Relaxed structures from a DFT study of gaseous SiBr2I2; name: dibromodiiodosilane

They can include metastable forms and fragments. An ion may have rearranged or come apart. Learned potentials proposed many of the starting structures.

The neutral form of SiBr2I2 (2 Br, 2 I and 1 Si atoms, singlet), relaxed in ωB97X-D3(BJ):
5
pbc="F F F"
Si 0.034 0.013 -0.011
Br 1.635 -1.176 -0.912
Br 0.712 2.086 0.172
I -0.476 -0.854 2.16
I -1.905 -0.069 -1.41

The cation of SiBr2I2 (2 Br, 2 I and 1 Si atoms, charge +1, doublet), relaxed in ωB97X-D3(BJ):
5
pbc="F F F"
Si 0.253 0.102 -0.088
Br 1.735 -1.154 -0.976
Br 0.758 2.171 0.084
I -0.75 -0.835 1.928
I -1.996 -0.284 -0.948

The anion of SiBr2I2 (2 Br, 2 I and 1 Si atoms, charge -1, doublet), relaxed in ωB97X-D3(BJ):
5
pbc="F F F"
Si -0.234 -0.093 0.08
Br 1.485 -1.215 -0.896
Br 0.57 2.031 0.188
I 0.065 -0.848 2.595
I -1.887 0.125 -1.967
